Relaxed surfaces of AuSn (P63/mmc)

Miller indices refer to the conventional cell with roughly a = 4.3 Å, c = 5.5 Å. A slab's termination, or an adsorbate's site, needn't be the most stable one. Unless it was free, the lattice is the bulk crystal's, which may come from another functional.

A (10-10) slab with H added as an adsorbate (8 Au, 1 H and 8 Sn atoms), relaxed in RPBE with the first 8 atoms held:
17
Lattice="4.4614 5.7206 0 -4.4614 5.7206 0 0 0 20.7195" pbc="T T F"
Sn 0 4.29 6.129
Sn 0 10.011 6.129
Au -2.231 5.725 7.211
Au 2.231 5.725 7.211
Au -2.231 8.576 7.211
Au 2.231 8.576 7.211
Sn 0 1.43 8.339
Sn 0 7.151 8.339
Sn -2.231 4.257 9.899
Sn 2.231 4.324 9.899
Au 0.002 5.719 11.05
Au 4.459 5.719 11.05
Au -0.002 2.864 11.052
Au 0.002 8.584 11.052
Sn -2.231 7.151 12.083
Sn 2.231 7.151 12.137
H -2.231 7.15 13.849

A (10-10) slab with H added as an adsorbate (8 Au, 1 H and 8 Sn atoms), relaxed in RPBE with the first 8 atoms held:
17
Lattice="4.4614 5.7206 0 -4.4614 5.7206 0 0 0 20.7195" pbc="T T F"
Sn 0 4.29 6.129
Sn 0 10.011 6.129
Au -2.231 5.725 7.211
Au 2.231 5.725 7.211
Au -2.231 8.576 7.211
Au 2.231 8.576 7.211
Sn 0 1.43 8.339
Sn 0 7.151 8.339
Sn 2.203 4.361 9.841
Sn -2.269 4.378 9.879
Au -0.05 8.574 10.853
Au -0.065 2.948 11.011
Au 4.45 5.728 11.069
Au 0.065 5.785 11.087
Sn -2.27 7.227 12.043
H 3.231 5.743 12.371
Sn 2.197 7.474 12.406

A (10-10) slab with S added as an adsorbate (8 Au, 1 S and 8 Sn atoms), relaxed in RPBE with the first 8 atoms held:
17
Lattice="4.4614 5.7206 0 -4.4614 5.7206 0 0 0 20.7195" pbc="T T F"
Sn 0 4.29 6.129
Sn 0 10.011 6.129
Au -2.231 5.725 7.211
Au 2.231 5.725 7.211
Au -2.231 8.576 7.211
Au 2.231 8.576 7.211
Sn 0 1.43 8.339
Sn 0 7.151 8.339
Sn 2.234 4.288 9.805
Sn -2.23 4.484 9.867
Au -0.029 2.873 10.944
Au 0.036 8.593 10.947
Au 0.056 5.745 11.181
Au 4.408 5.745 11.185
Sn -2.228 7.205 12.029
S 2.231 5.676 12.597
Sn 2.237 8.185 12.68

A (10-10) slab with S added as an adsorbate (8 Au, 1 S and 8 Sn atoms), relaxed in RPBE with the first 8 atoms held:
17
Lattice="4.4614 5.7206 0 -4.4614 5.7206 0 0 0 20.7195" pbc="T T F"
Sn 0 4.29 6.129
Sn 0 10.011 6.129
Au -2.231 5.725 7.211
Au 2.231 5.725 7.211
Au -2.231 8.576 7.211
Au 2.231 8.576 7.211
Sn 0 1.43 8.339
Sn 0 7.151 8.339
Sn 2.348 4.29 9.834
Sn -1.997 4.29 9.971
Au -4.375 5.79 10.782
Au 0.086 8.512 10.782
Au 0.28 2.843 11.163
Au 0.28 5.738 11.163
Sn -2.132 6.651 12.434
Sn 2.33 7.65 12.434
S -3.227 4.29 13.009

A (10-10) slab with S added as an adsorbate (8 Au, 1 S and 8 Sn atoms), relaxed in RPBE with the first 8 atoms held:
17
Lattice="4.4614 5.7206 0 -4.4614 5.7206 0 0 0 20.7195" pbc="T T F"
Sn 0 4.29 6.129
Sn 0 10.011 6.129
Au -2.231 5.725 7.211
Au 2.231 5.725 7.211
Au -2.231 8.576 7.211
Au 2.231 8.576 7.211
Sn 0 1.43 8.339
Sn 0 7.151 8.339
Sn -2.231 4.265 9.862
Sn 2.231 4.316 9.862
Au 0.006 2.857 10.985
Au -4.455 5.724 10.985
Au -0.006 5.724 10.985
Au -0.006 8.578 10.985
Sn 2.231 7.151 12.062
Sn -2.231 7.151 12.229
S -2.231 7.151 14.517

A (10-10) slab (8 Au and 8 Sn atoms), relaxed in RPBE with the first 8 atoms held:
16
Lattice="4.4614 5.7206 0 -4.4614 5.7206 0 0 0 20.7195" pbc="T T F"
Sn 0 4.29 6.129
Sn 0 10.011 6.129
Au -2.231 5.725 7.211
Au 2.231 5.725 7.211
Au -2.231 8.576 7.211
Au 2.231 8.576 7.211
Sn 0 1.43 8.339
Sn 0 7.151 8.339
Sn 2.225 4.454 9.688
Sn -2.236 3.956 9.986
Au 0.249 2.652 10.939
Au -0.257 8.375 10.936
Au -0.037 5.555 11.138
Au 0.027 11.275 11.146
Sn -2.234 6.81 12.447
Sn 2.231 4.174 12.753

A (10-10) slab (8 Au and 8 Sn atoms), relaxed in RPBE with the first 8 atoms held:
16
Lattice="4.4614 5.7206 0 -4.4614 5.7206 0 0 0 20.7195" pbc="T T F"
Sn 0 4.29 6.129
Sn 0 10.011 6.129
Au -2.231 5.725 7.211
Au 2.231 5.725 7.211
Au -2.231 8.576 7.211
Au 2.231 8.576 7.211
Sn 0 1.43 8.339
Sn 0 7.151 8.339
Sn -2.228 4.299 9.883
Sn 2.234 4.288 9.884
Au 0 0.018 10.988
Au -0.004 2.883 11.023
Au 0.007 5.738 10.988
Au 0.01 8.603 11.023
Sn -2.227 7.16 12.09
Sn 2.234 7.155 12.102
